Relaxed structures from a DFT study of interstitial Na at the C core of the basal 30° Shockley partial in SiC (P63mc)

They can include metastable forms and reference structures, such as a clean host or a free molecule. Learned potentials proposed many of the starting structures, and made any amorphous part.

The defect in the dipole's cell (C448NaSi448, charge +3), relaxed in r2SCAN:
897
Lattice="19.1785 -20.1684 -0.681 18.2296 20.1684 0.7312 0 0 12.3107" pbc="T T T"
C 20.727 -0.311 0.033
Si 17.154 0.313 0.044
Si 20.825 -2.201 0.148
C 15.402 -0.329 0.097
C 17.268 -17.957 0.181
Si 20.831 -17.331 0.187
C 20.885 -15.442 0.243
C 20.9 -5.352 0.25
Si 19.108 -4.73 0.237
C 19.061 -2.832 0.17
C 24.452 -2.792 0.202
Si 15.497 -2.219 0.202
Si 26.236 -2.169 0.236
C 15.552 -15.433 0.278
Si 19.113 -14.807 0.253
C 19.14 -12.913 0.287
C 24.5 -12.926 0.311
Si 15.588 -12.285 0.322
Si 20.925 -12.289 0.289
C 15.592 -10.402 0.325
C 20.932 -10.398 0.303
Si 17.37 -9.771 0.302
Si 22.714 -9.765 0.324
C 17.362 -7.878 0.288
C 22.707 -7.861 0.32
Si 15.583 -7.261 0.302
Si 20.919 -7.246 0.288
C 15.563 -5.374 0.277
Si 13.784 -4.757 0.316
Si 24.477 -4.703 0.285
C 13.741 -2.858 0.282
Si 10.237 -2.372 0.275
C 13.806 -12.903 0.362
C 10.256 -10.391 0.428
C 26.288 -10.405 0.383
Si 12.037 -9.773 0.376
Si 28.071 -9.773 0.448
C 12.032 -7.891 0.358
Si 10.252 -7.286 0.417
Si 26.285 -7.223 0.392
C 10.247 -5.409 0.419
C 26.282 -5.306 0.361
C 28.067 -7.858 0.473
Si 8.47 -4.794 0.489
Si 29.891 -4.71 0.532
C 8.474 -2.91 0.517
Si 8.539 0.298 0.47
C 31.668 -5.348 0.587
C 29.925 -2.796 0.584
Si 4.99 -2.223 0.64
C 3.215 -2.845 0.657
Si 31.746 -2.199 0.671
C 5.069 -0.328 0.736
C 31.844 -0.297 0.811
Si 3.316 0.313 0.767
Si 35.418 0.322 0.823
Si 30.129 0.377 0.866
C 3.421 2.202 0.866
Si 7.033 2.801 0.932
Si 33.746 2.85 0.949
C 8.835 2.119 0.971
C 30.209 2.247 1.011
C 7.086 4.689 0.991
Si 5.298 5.342 0.959
Si 7.111 7.859 1.038
Si 28.5 2.947 1.146
Si 10.701 5.298 1.12
Si 32.024 5.381 1.063
C 10.691 7.21 1.123
C 28.478 4.796 1.166
C 26.709 7.294 1.237
Si 12.474 7.853 1.206
Si 28.486 7.909 1.174
C 12.464 9.753 1.214
Si 24.924 10.401 1.229
C 24.927 12.281 1.222
Si 12.471 12.919 1.242
C 24.999 2.268 1.336
C 12.501 4.684 1.262
C 23.183 4.757 1.333
Si 16.08 5.353 1.333
Si 26.705 5.423 1.25
C 16.054 7.247 1.286
C 21.385 7.267 1.314
Si 17.828 7.879 1.307
Si 23.152 7.901 1.289
C 17.818 9.767 1.293
C 23.149 9.777 1.267
Si 14.249 10.389 1.26
Si 19.595 10.401 1.293
C 14.251 12.292 1.277
C 19.601 12.293 1.297
Si 17.825 12.915 1.304
Si 23.155 12.908 1.268
C 17.849 14.805 1.332
C 23.17 14.791 1.296
Si 16.079 15.436 1.329
Si 21.405 15.43 1.331
C 14.348 2.191 1.431
C 19.711 2.216 1.441
Si 12.537 2.792 1.36
Si 17.921 2.84 1.437
Si 23.211 2.878 1.389
C 17.869 4.727 1.366
Si 21.4 5.379 1.351
C 16.126 17.334 1.387
Si 17.919 17.963 1.406
Si 25.094 0.394 1.49
C 17.995 19.859 1.484
C 18.068 -0.321 1.588
C 23.383 -0.295 1.559
Si 14.468 0.303 1.61
Si 19.813 0.322 1.552
C 19.928 -17.959 1.711
Si 18.167 -17.326 1.729
C 16.397 -2.845 1.741
C 21.742 -2.819 1.707
Si 18.155 -2.211 1.696
Si 23.51 -2.188 1.708
C 12.67 -0.336 1.723
C 18.214 -15.439 1.786
Si 16.45 -14.801 1.817
Si 21.79 -14.814 1.792
C 21.818 -12.916 1.825
Si 18.254 -12.288 1.831
Si 23.605 -12.294 1.848
C 18.26 -10.4 1.839
Si 20.039 -9.768 1.839
C 14.694 -7.879 1.849
C 20.032 -7.871 1.827
Si 18.249 -7.253 1.82
C 18.228 -5.363 1.786
C 23.585 -5.335 1.824
Si 16.444 -4.74 1.798
Si 21.784 -4.721 1.783
C 27.192 -2.742 1.838
Si 12.835 -2.233 1.817
C 16.471 -12.911 1.851
Si 12.925 -12.273 1.911
C 12.926 -10.398 1.906
C 23.609 -10.397 1.868
Si 14.703 -9.77 1.867
Si 25.393 -9.765 1.913
C 25.388 -7.851 1.921
Si 12.913 -7.265 1.885
Si 23.598 -7.236 1.863
C 12.892 -5.374 1.871
Si 11.112 -4.759 1.943
Si 27.185 -4.681 1.91
C 11.055 -2.815 1.944
Na 10.249 -0.407 1.943
Si 9.364 -9.772 1.975
C 9.362 -7.896 1.962
Si 7.587 -7.278 2.021
Si 28.966 -7.233 2.029
C 7.596 -5.4 2.042
C 28.972 -5.32 2.043
Si 5.833 -4.752 2.1
Si 32.579 -4.725 2.148
Si 7.657 -2.263 2.107
Si 29.017 -2.187 2.115
C 5.873 -2.856 2.155
C 32.622 -2.823 2.209
Si 2.343 -2.209 2.207
C 7.829 -0.356 2.166
Si 34.428 -2.203 2.251
C 2.414 -0.314 2.284
C 29.15 -0.273 2.347
C 34.505 -0.306 2.346
Si 0.662 0.32 2.305
Si 6.014 0.291 2.269
Si 32.755 0.335 2.374
C 6.121 2.176 2.439
Si 4.337 2.822 2.423
C 32.842 2.221 2.481
C 4.392 4.713 2.482
Si 9.779 2.736 2.629
Si 31.106 2.875 2.555
C 9.793 4.643 2.623
C 31.124 4.753 2.607
Si 7.998 5.311 2.556
C 8.008 7.22 2.582
C 27.593 2.337 2.71
Si 29.371 5.418 2.691
C 29.374 7.29 2.701
Si 9.793 7.848 2.651
C 9.787 9.754 2.677
Si 11.57 10.39 2.743
Si 27.604 0.542 2.755
C 25.825 4.794 2.811
Si 13.401 5.334 2.803
C 13.377 7.232 2.761
C 24.043 7.284 2.827
Si 15.156 7.868 2.812
Si 25.815 7.909 2.781
C 15.144 9.761 2.806
C 20.485 9.772 2.831
C 25.815 9.778 2.76
Si 16.925 10.396 2.828
Si 22.26 10.404 2.81
C 11.568 12.3 2.767
C 16.929 12.292 2.839
C 22.266 12.291 2.809
Si 15.151 12.914 2.825
Si 20.492 12.915 2.836
C 11.623 2.143 2.915
C 22.359 2.231 2.947
Si 25.82 2.937 2.854
C 15.195 4.715 2.874
C 20.529 4.738 2.903
Si 18.745 5.365 2.897
Si 24.046 5.406 2.856
C 18.722 7.257 2.854
Si 20.492 7.889 2.85
C 15.173 14.809 2.853
C 20.513 14.802 2.864
Si 18.746 15.435 2.88
C 18.79 17.33 2.935
C 17.044 2.206 2.987
Si 15.248 2.829 2.959
Si 20.574 2.852 2.966
C 15.412 -0.333 3.147
C 20.711 -0.312 3.107
C 26.039 -0.267 3.085
Si 17.161 0.312 3.102
Si 22.449 0.339 3.072
C 19.056 -2.834 3.248
Si 20.819 -2.202 3.226
C 17.266 -17.956 3.256
Si 20.833 -17.332 3.263
C 20.886 -15.442 3.32
Si 19.114 -14.807 3.33
C 20.899 -5.353 3.327
Si 19.106 -4.731 3.315
C 13.744 -2.864 3.343
C 24.445 -2.795 3.281
Si 15.499 -2.223 3.268
Si 26.226 -2.167 3.32
C 15.551 -15.433 3.354
C 13.806 -12.901 3.438
C 19.14 -12.913 3.365
C 24.499 -12.924 3.389
Si 15.588 -12.285 3.397
Si 20.926 -12.29 3.366
C 15.593 -10.402 3.399
C 20.932 -10.398 3.38
Si 17.371 -9.771 3.379
Si 22.714 -9.766 3.401
C 12.033 -7.891 3.435
C 17.363 -7.878 3.363
C 22.706 -7.863 3.398
Si 15.584 -7.262 3.379
Si 20.919 -7.247 3.365
C 15.564 -5.375 3.351
C 26.28 -5.308 3.441
Si 13.785 -4.76 3.39
Si 24.475 -4.704 3.365
Si 11.93 0.308 3.419
C 10.257 -10.389 3.505
C 26.288 -10.405 3.461
Si 12.037 -9.772 3.452
Si 28.071 -9.773 3.526
Si 10.253 -7.287 3.486
Si 26.284 -7.224 3.471
C 10.248 -5.41 3.494
C 28.067 -7.858 3.551
Si 8.471 -4.796 3.583
Si 29.889 -4.703 3.613
C 8.471 -2.915 3.646
C 31.666 -5.346 3.664
C 3.217 -2.844 3.728
C 29.919 -2.787 3.665
Si 10.234 -2.362 3.652
Si 4.994 -2.222 3.713
Si 31.739 -2.194 3.751
C 5.08 -0.327 3.783
Si 3.323 0.312 3.825
C 31.827 -0.292 3.891
Si 8.578 0.28 3.88
Si 35.417 0.323 3.897
C 3.424 2.201 3.941
Si 30.1 0.381 3.986
Si 7.027 2.809 4.02
Si 33.744 2.851 4.026
Si 5.296 5.345 4.039
C 8.81 2.144 4.09
C 30.196 2.253 4.092
C 7.081 4.696 4.072
Si 32.023 5.382 4.141
Si 7.11 7.858 4.116
C 10.242 -0.502 4.211
Si 28.479 2.952 4.247
C 28.479 4.806 4.242
Si 10.702 5.301 4.199
C 10.691 7.211 4.199
C 12.508 4.698 4.337
Si 26.705 5.427 4.33
C 26.708 7.298 4.314
Si 12.475 7.854 4.283
Si 28.486 7.911 4.25
C 12.465 9.754 4.292
C 23.149 9.778 4.345
Si 14.248 10.39 4.338
Si 24.924 10.402 4.306
C 24.928 12.283 4.299
Si 12.47 12.921 4.32
Si 23.155 12.909 4.343
C 24.989 2.26 4.414
Si 12.551 2.82 4.447
C 17.868 4.726 4.444
C 23.181 4.757 4.411
Si 16.079 5.352 4.412
Si 21.4 5.379 4.429
C 16.053 7.247 4.364
C 21.384 7.267 4.392
Si 17.828 7.879 4.385
Si 23.151 7.902 4.367
C 17.817 9.767 4.37
Si 19.595 10.401 4.371
C 14.25 12.293 4.355
C 19.601 12.293 4.375
Si 17.825 12.915 4.382
C 17.849 14.805 4.41
C 23.171 14.793 4.369
Si 16.078 15.437 4.406
Si 21.406 15.431 4.406
C 14.367 2.193 4.507
C 19.71 2.215 4.521
Si 17.92 2.838 4.517
Si 23.211 2.875 4.467
C 16.126 17.334 4.462
Si 17.918 17.963 4.483
C 23.351 -0.294 4.62
Si 19.805 0.321 4.631
Si 25.07 0.374 4.57
C 17.993 19.859 4.56
C 18.053 -0.32 4.669
Si 14.58 0.302 4.696
C 19.93 -17.96 4.787
Si 18.168 -17.327 4.805
C 16.389 -2.843 4.82
C 21.734 -2.823 4.783
Si 18.15 -2.21 4.775
Si 23.498 -2.185 4.783
C 12.899 -0.375 4.826
C 18.214 -15.439 4.863
Si 16.449 -14.801 4.894
Si 21.788 -14.811 4.87
C 16.47 -12.911 4.928
C 21.816 -12.914 4.903
Si 18.253 -12.288 4.909
Si 23.605 -12.295 4.927
C 18.259 -10.401 4.917
C 23.609 -10.397 4.947
Si 14.71 -9.776 4.944
Si 20.039 -9.769 4.916
C 14.708 -7.894 4.927
C 20.031 -7.872 4.905
Si 18.248 -7.254 4.898
Si 23.597 -7.237 4.941
C 18.225 -5.364 4.864
C 23.582 -5.338 4.902
Si 16.44 -4.74 4.877
Si 21.782 -4.722 4.86
C 27.191 -2.74 4.914
Si 12.894 -2.274 4.904
Si 12.926 -12.27 4.988
C 12.928 -10.395 4.983
Si 25.393 -9.765 4.991
C 9.364 -7.89 5.04
C 25.388 -7.851 4.999
Si 12.934 -7.29 4.964
C 12.933 -5.421 4.95
Si 11.16 -4.852 5.028
Si 27.186 -4.675 4.989
C 11.185 -3.02 5.049
Si 9.365 -9.769 5.053
Si 7.586 -7.279 5.101
Si 28.966 -7.232 5.106
C 7.587 -5.406 5.123
C 28.972 -5.32 5.121
Si 5.823 -4.758 5.18
Si 32.58 -4.725 5.224
C 5.839 -2.871 5.237
Si 7.594 -2.258 5.2
Si 29.015 -2.159 5.207
C 32.626 -2.824 5.281
Si 2.349 -2.209 5.283
Si 34.429 -2.202 5.325
C 7.608 -0.363 5.3
C 2.431 -0.314 5.358
C 34.511 -0.305 5.416
Si 0.669 0.318 5.38
Si 5.918 0.304 5.363
Si 32.765 0.337 5.447
C 29.141 -0.257 5.473
C 6.098 2.187 5.52
Si 4.328 2.833 5.503
C 32.843 2.223 5.556
Si 31.103 2.877 5.632
C 4.387 4.72 5.561
Si 8.002 5.311 5.634
Si 9.803 2.747 5.695
C 9.799 4.654 5.702
C 31.125 4.756 5.683
C 8.009 7.221 5.661
Si 9.793 7.848 5.729
C 27.586 2.376 5.782
Si 29.375 5.429 5.764
C 13.376 7.232 5.841
C 29.376 7.298 5.776
C 9.788 9.754 5.755
C 25.816 9.781 5.837
Si 11.57 10.391 5.821
C 11.569 12.301 5.844
C 10.253 -0.518 5.911
Si 25.83 2.941 5.918
C 25.82 4.802 5.887
Si 13.4 5.334 5.888
Si 24.046 5.409 5.933
C 18.722 7.257 5.931
C 24.042 7.287 5.904
Si 15.156 7.868 5.891
Si 20.493 7.888 5.928
Si 25.815 7.911 5.859
C 15.144 9.761 5.883
C 20.486 9.772 5.908
Si 16.925 10.395 5.906
Si 22.26 10.405 5.888
C 16.929 12.292 5.916
C 22.267 12.293 5.887
Si 15.151 12.914 5.903
Si 20.493 12.916 5.914
C 15.174 14.809 5.93
C 20.515 14.803 5.941
C 11.643 2.153 5.964
C 22.361 2.23 6.027
Si 15.246 2.828 6.044
Si 20.577 2.851 6.045
C 15.194 4.715 5.955
C 20.53 4.737 5.981
Si 18.746 5.365 5.975
Si 18.746 15.436 5.957
C 18.792 17.331 6.011
C 25.947 -0.286 6.09
Si 22.451 0.337 6.145
Si 27.581 0.559 6.138
C 17.045 2.207 6.07
C 20.712 -0.313 6.188
Si 11.878 0.266 6.244
Si 17.168 0.313 6.207
C 17.266 -17.957 6.332
Si 20.831 -17.331 6.342
C 19.057 -2.835 6.325
Si 20.818 -2.203 6.303
C 15.424 -0.331 6.268
C 15.551 -15.433 6.431
C 20.885 -15.442 6.398
Si 19.113 -14.807 6.408
C 19.14 -12.913 6.442
Si 20.925 -12.29 6.444
C 17.364 -7.879 6.443
Si 20.919 -7.247 6.443
C 15.568 -5.377 6.433
C 20.899 -5.355 6.405
Si 19.107 -4.732 6.392
Si 24.471 -4.705 6.442
C 13.757 -2.868 6.446
C 24.432 -2.803 6.356
Si 15.507 -2.222 6.363
Si 26.204 -2.151 6.374
C 13.805 -12.901 6.516
C 24.501 -12.928 6.467
Si 15.587 -12.285 6.477
C 15.593 -10.403 6.48
C 20.932 -10.398 6.458
C 26.288 -10.405 6.539
Si 12.038 -9.774 6.531
Si 17.371 -9.772 6.458
Si 22.713 -9.766 6.479
C 12.034 -7.893 6.514
C 22.706 -7.863 6.476
Si 15.586 -7.263 6.457
Si 26.284 -7.221 6.548
C 26.279 -5.303 6.519
Si 13.79 -4.762 6.475
Si 10.251 -2.323 6.508
C 10.257 -10.39 6.583
Si 28.071 -9.772 6.604
C 28.067 -7.857 6.628
Si 10.252 -7.291 6.574
C 10.248 -5.419 6.58
Si 8.477 -4.791 6.65
C 31.67 -5.348 6.741
Si 29.895 -4.705 6.687
C 8.487 -2.91 6.687
C 29.934 -2.798 6.738
Si 8.665 0.249 6.749
C 3.213 -2.845 6.812
Si 4.989 -2.223 6.798
Si 31.752 -2.194 6.826
C 5.064 -0.329 6.893
Si 3.314 0.313 6.922
C 31.873 -0.295 6.965
Si 35.416 0.323 6.973
Si 30.149 0.355 7.036
C 3.42 2.202 7.021
C 8.848 2.113 7.144
Si 7.046 2.789 7.089
Si 33.744 2.85 7.101
C 7.09 4.684 7.148
Si 5.301 5.338 7.115
C 30.202 2.248 7.166
Si 32.022 5.383 7.217
Si 7.111 7.858 7.194
Si 28.487 2.984 7.296
C 28.49 4.831 7.318
Si 10.701 5.3 7.279
C 10.692 7.212 7.278
Si 28.487 7.91 7.329
C 12.502 4.686 7.417
Si 26.709 5.43 7.402
C 16.055 7.248 7.442
C 26.708 7.3 7.391
Si 12.474 7.855 7.362
Si 23.151 7.901 7.445
C 12.465 9.755 7.369
C 17.818 9.767 7.448
C 23.149 9.778 7.423
Si 14.249 10.39 7.415
Si 19.595 10.401 7.448
Si 24.924 10.401 7.384
C 14.252 12.292 7.432
C 24.927 12.28 7.377
Si 12.472 12.92 7.397
Si 23.155 12.908 7.423
C 25.002 2.255 7.49
Si 12.533 2.792 7.518
Si 23.221 2.872 7.544
C 17.87 4.727 7.522
C 23.184 4.755 7.488
Si 16.081 5.354 7.49
Si 21.402 5.377 7.507
C 21.385 7.266 7.47
Si 17.829 7.879 7.463
C 19.601 12.293 7.452
Si 17.825 12.915 7.459
C 17.848 14.806 7.487
C 23.17 14.791 7.451
Si 16.078 15.437 7.483
Si 21.404 15.43 7.486
C 16.125 17.335 7.539
Si 25.072 0.361 7.629
C 14.348 2.189 7.587
C 19.714 2.216 7.6
Si 17.923 2.841 7.595
Si 17.917 17.963 7.559
C 17.993 19.859 7.634
C 23.353 -0.298 7.713
Si 19.819 0.322 7.713
C 18.077 -0.322 7.751
Si 14.469 0.3 7.771
C 19.925 -17.959 7.865
Si 18.165 -17.327 7.883
C 18.213 -15.439 7.941
Si 21.79 -14.814 7.947
C 18.23 -5.365 7.943
Si 21.782 -4.722 7.939
C 16.405 -2.848 7.899
C 21.734 -2.824 7.864
Si 18.16 -2.212 7.855
Si 23.501 -2.188 7.861
C 12.676 -0.355 7.868
Si 16.448 -14.802 7.972
C 16.47 -12.912 8.006
C 21.818 -12.916 7.981
Si 18.253 -12.289 7.987
Si 23.605 -12.295 8.003
C 18.26 -10.401 7.995
C 23.609 -10.397 8.024
Si 14.705 -9.771 8.022
Si 20.04 -9.769 7.994
C 14.696 -7.881 8.005
C 20.032 -7.872 7.984
Si 12.916 -7.27 8.041
Si 18.25 -7.254 7.976
Si 23.597 -7.236 8.02
C 12.897 -5.382 8.027
C 23.583 -5.336 7.982
Si 16.448 -4.742 7.955
C 27.206 -2.721 7.981
Si 12.838 -2.24 7.972
Si 12.926 -12.271 8.068
C 12.928 -10.397 8.062
Si 9.363 -9.776 8.131
Si 25.393 -9.765 8.069
C 9.36 -7.902 8.118
C 25.388 -7.851 8.076
Si 11.117 -4.767 8.1
Si 27.191 -4.666 8.061
C 11.075 -2.838 8.106
Si 7.587 -7.279 8.176
Si 28.966 -7.231 8.183
C 7.595 -5.403 8.197
C 28.975 -5.319 8.197
Si 5.833 -4.753 8.255
Si 32.582 -4.727 8.302
C 5.87 -2.858 8.31
Si 7.657 -2.265 8.263
Si 29.051 -2.169 8.279
C 7.816 -0.372 8.332
C 32.629 -2.825 8.363
Si 2.338 -2.21 8.36
Si 34.432 -2.203 8.405
C 2.405 -0.314 8.434
Si 6.011 0.287 8.419
C 34.52 -0.307 8.501
Si 0.656 0.319 8.457
Si 32.774 0.332 8.529
Si 27.647 0.555 8.518
C 29.28 -0.293 8.573
C 6.121 2.172 8.593
C 32.848 2.221 8.634
Si 4.337 2.821 8.578
C 4.392 4.712 8.637
Si 31.108 2.873 8.702
Si 8 5.31 8.711
C 8.009 7.22 8.738
Si 9.783 2.731 8.773
C 9.793 4.646 8.78
C 31.126 4.754 8.762
Si 29.376 5.428 8.845
Si 9.793 7.849 8.806
C 9.787 9.755 8.833
C 27.626 2.373 8.863
C 13.377 7.233 8.916
C 29.376 7.297 8.86
Si 25.816 7.908 8.936
C 25.815 9.777 8.916
Si 11.57 10.39 8.898
C 11.569 12.3 8.922
Si 25.855 2.932 8.989
C 15.195 4.715 9.029
C 25.83 4.795 8.961
Si 13.4 5.333 8.958
Si 24.052 5.404 9.008
C 18.723 7.256 9.01
C 24.044 7.283 8.981
Si 15.156 7.868 8.968
Si 20.493 7.888 9.006
C 15.144 9.76 8.961
C 20.485 9.772 8.986
Si 16.925 10.395 8.984
Si 22.26 10.404 8.966
C 16.93 12.292 8.994
C 22.265 12.29 8.965
Si 15.152 12.914 8.981
Si 20.492 12.915 8.991
C 15.176 14.808 9.008
C 20.512 14.801 9.019
Si 18.744 15.435 9.035
C 11.611 2.136 9.056
C 17.044 2.206 9.142
C 22.365 2.23 9.105
Si 15.246 2.827 9.114
Si 20.579 2.851 9.123
C 20.531 4.737 9.059
Si 18.747 5.364 9.053
C 18.786 17.33 9.089
C 26.078 -0.245 9.2
Si 22.46 0.34 9.23
C 15.417 -0.335 9.3
C 20.721 -0.312 9.276
Si 17.162 0.312 9.26
C 17.267 -17.957 9.413
Si 20.831 -17.331 9.417
C 19.06 -2.834 9.408
C 24.454 -2.788 9.43
Si 15.503 -2.224 9.423
Si 20.823 -2.202 9.384
Si 11.798 0.257 9.448
C 15.552 -15.433 9.51
C 20.885 -15.442 9.475
Si 19.113 -14.807 9.485
C 19.14 -12.913 9.52
C 24.499 -12.924 9.544
Si 20.925 -12.29 9.521
C 20.932 -10.398 9.535
Si 17.371 -9.772 9.535
C 17.364 -7.879 9.519
Si 15.586 -7.263 9.534
Si 20.919 -7.247 9.522
C 15.567 -5.377 9.507
C 20.9 -5.353 9.485
Si 13.789 -4.763 9.543
Si 19.108 -4.731 9.472
Si 24.479 -4.698 9.517
C 13.753 -2.87 9.494
Si 26.238 -2.135 9.452
C 13.806 -12.902 9.595
Si 15.588 -12.285 9.554
C 15.593 -10.403 9.555
C 26.288 -10.405 9.616
Si 12.038 -9.775 9.608
Si 22.714 -9.766 9.557
C 12.033 -7.894 9.591
C 22.707 -7.863 9.554
Si 10.252 -7.293 9.64
Si 26.285 -7.22 9.624
C 10.246 -5.422 9.644
C 26.283 -5.302 9.592
C 10.257 -10.391 9.663
Si 28.071 -9.773 9.681
C 28.067 -7.857 9.705
Si 8.474 -4.798 9.734
Si 10.229 -2.322 9.733
C 31.672 -5.352 9.82
Si 29.896 -4.713 9.766
C 8.474 -2.921 9.79
C 29.938 -2.81 9.823
C 3.21 -2.846 9.882
Si 4.985 -2.224 9.862
Si 31.755 -2.196 9.908
C 5.057 -0.329 9.925
Si 3.309 0.313 9.974
Si 8.589 0.262 9.954
C 31.877 -0.297 10.059
Si 35.42 0.322 10.057
Si 30.153 0.36 10.094
C 3.42 2.202 10.094
C 8.81 2.134 10.234
C 30.22 2.242 10.248
Si 7.03 2.804 10.17
Si 33.746 2.85 10.18
C 7.081 4.694 10.226
Si 5.297 5.343 10.193
C 10.216 -0.51 10.3
Si 10.702 5.301 10.349
Si 32.024 5.381 10.295
Si 7.11 7.859 10.271
Si 28.508 2.951 10.361
C 28.488 4.805 10.402
C 10.692 7.212 10.354
Si 12.474 7.853 10.438
Si 28.487 7.909 10.409
C 12.465 9.754 10.447
C 12.506 4.691 10.487
Si 26.712 5.423 10.479
C 16.053 7.246 10.519
C 21.385 7.266 10.548
C 26.71 7.294 10.469
Si 17.828 7.878 10.541
Si 23.152 7.9 10.521
C 17.817 9.766 10.526
C 23.149 9.777 10.5
Si 14.249 10.389 10.493
Si 19.595 10.4 10.526
Si 24.924 10.4 10.461
C 14.252 12.291 10.51
C 19.601 12.293 10.53
C 24.927 12.28 10.454
Si 12.473 12.918 10.475
Si 17.825 12.915 10.538
Si 23.155 12.908 10.498
C 23.169 14.791 10.523
C 25.007 2.27 10.563
Si 12.544 2.805 10.581
Si 23.22 2.877 10.619
C 17.868 4.726 10.6
C 23.185 4.756 10.565
Si 16.079 5.351 10.567
Si 21.403 5.379 10.584
C 17.849 14.805 10.566
Si 16.079 15.436 10.562
Si 21.403 15.429 10.56
C 16.126 17.334 10.62
Si 17.918 17.963 10.639
Si 25.119 0.396 10.682
C 14.361 2.192 10.658
C 19.711 2.215 10.677
Si 17.919 2.838 10.672
C 17.995 19.858 10.718
C 18.054 -0.32 10.827
C 23.4 -0.292 10.791
Si 14.55 0.3 10.825
Si 19.808 0.322 10.791
C 19.93 -17.96 10.944
C 21.747 -2.818 10.94
Si 18.151 -2.21 10.932
Si 23.517 -2.186 10.936
C 12.859 -0.372 10.901
Si 18.168 -17.328 10.962
C 18.214 -15.439 11.019
Si 16.449 -14.802 11.05
Si 21.786 -14.81 11.025
C 18.225 -5.363 11.021
Si 16.44 -4.739 11.033
Si 21.787 -4.719 11.016
C 16.39 -2.842 10.977
Si 12.884 -2.267 11.036
C 16.47 -12.911 11.084
C 21.816 -12.913 11.059
Si 12.926 -12.272 11.146
Si 18.253 -12.288 11.065
Si 23.605 -12.294 11.081
C 12.928 -10.397 11.14
C 18.259 -10.401 11.073
C 23.61 -10.397 11.102
Si 14.709 -9.777 11.1
Si 20.039 -9.768 11.072
Si 25.393 -9.765 11.146
C 14.707 -7.894 11.082
C 20.031 -7.871 11.061
Si 12.933 -7.289 11.118
Si 18.247 -7.253 11.053
Si 23.599 -7.235 11.096
C 12.931 -5.421 11.103
C 23.587 -5.333 11.057
Si 27.188 -4.675 11.139
C 11.177 -3.02 11.148
C 27.199 -2.734 11.064
Si 9.365 -9.77 11.209
C 9.364 -7.891 11.196
C 25.389 -7.85 11.153
Si 11.157 -4.852 11.165
Si 7.585 -7.281 11.254
Si 28.966 -7.234 11.262
C 7.585 -5.407 11.275
C 28.973 -5.323 11.275
Si 5.82 -4.761 11.332
Si 7.584 -2.266 11.33
Si 29.028 -2.186 11.342
Si 32.582 -4.728 11.381
C 5.831 -2.873 11.386
C 32.629 -2.828 11.444
Si 2.348 -2.21 11.439
C 7.568 -0.368 11.377
Si 34.432 -2.204 11.485
C 2.43 -0.314 11.515
Si 0.668 0.318 11.538
Si 5.889 0.305 11.493
C 29.181 -0.278 11.582
C 34.519 -0.307 11.584
Si 32.775 0.333 11.606
C 6.093 2.187 11.671
C 32.851 2.22 11.716
Si 4.324 2.835 11.657
C 4.385 4.721 11.715
Si 9.798 2.751 11.831
Si 31.114 2.875 11.778
C 31.127 4.753 11.841
Si 8.001 5.313 11.786
C 8.008 7.221 11.815
Si 27.622 0.541 11.902
C 27.604 2.336 11.931
C 9.798 4.655 11.854
Si 29.375 5.42 11.922
C 29.375 7.29 11.938
Si 9.793 7.848 11.884
C 9.787 9.754 11.91
C 10.226 -0.513 11.996
C 25.829 4.793 12.042
Si 13.397 5.329 12.038
C 13.375 7.23 11.995
Si 15.155 7.867 12.046
Si 25.817 7.908 12.014
C 15.143 9.759 12.039
C 25.816 9.779 11.993
Si 11.57 10.39 11.976
Si 22.26 10.404 12.043
C 11.569 12.299 12
C 22.267 12.292 12.042
C 11.64 2.162 12.113
Si 25.83 2.937 12.075
C 15.193 4.714 12.109
C 20.532 4.737 12.135
Si 18.747 5.364 12.13
Si 24.049 5.405 12.087
C 18.723 7.256 12.087
C 24.045 7.284 12.059
Si 20.493 7.888 12.083
C 20.486 9.772 12.064
Si 16.925 10.395 12.061
C 16.93 12.291 12.072
Si 15.152 12.913 12.058
Si 20.493 12.915 12.069
C 15.175 14.807 12.086
C 20.514 14.802 12.097
Si 18.746 15.436 12.113
C 17.041 2.207 12.223
C 22.367 2.231 12.179
Si 15.242 2.827 12.193
Si 20.578 2.851 12.199
C 18.792 17.331 12.168
C 26.069 -0.263 12.325
Si 11.888 0.286 12.315
Si 22.47 0.341 12.302
